Relaxed surfaces of PtHg4 (Im-3m)

Miller indices refer to the conventional cell with roughly a = 6.2 Å. A slab's termination, or an adsorbate's site, needn't be the most stable one. Unless it was free, the lattice is the bulk crystal's, which may come from another functional.

A (321) slab (28 Hg and 7 Pt atoms), relaxed in r2SCAN with the first 15 atoms held:
35
Lattice="5.4412 0 0 -1.8137 13.5727 0 0 0 25.1347" pbc="T T F"
Pt 1.814 3.878 10.468
Hg 4.534 3.878 10.468
Hg 0.907 10.664 10.468
Hg 2.721 1.454 11.308
Hg -0.907 8.241 11.308
Hg 2.721 5.817 12.148
Hg -0.907 12.603 12.148
Pt 1.814 12.603 12.148
Hg 0.907 3.393 12.987
Hg 2.721 10.18 12.987
Hg 4.534 0.969 13.827
Hg 0.907 7.756 13.827
Pt 3.627 7.756 13.827
Hg 4.534 5.332 14.666
Hg 0.907 12.118 14.666
Hg 3.092 0.17 7.109
Hg 3.925 3.654 7.305
Pt 0.388 0.04 7.359
Hg 4.489 6.554 7.374
Hg -0.666 11.072 7.676
Hg 1.129 2.397 8.351
Hg 2.714 8.855 8.641
Pt 0.008 8.711 8.826
Hg 1.131 6.315 9.577
Hg 2.801 13.154 9.651
Pt 0.03 2.898 15.475
Hg 2.785 2.812 15.626
Hg -1.186 9.656 15.648
Hg 2.614 7.078 16.439
Hg 0.885 0.613 16.596
Hg 0.978 4.852 17.114
Pt -0.087 11.662 17.102
Hg 2.634 11.877 17.261
Hg 1.071 9.183 17.664
Hg -0.113 12.024 19.786
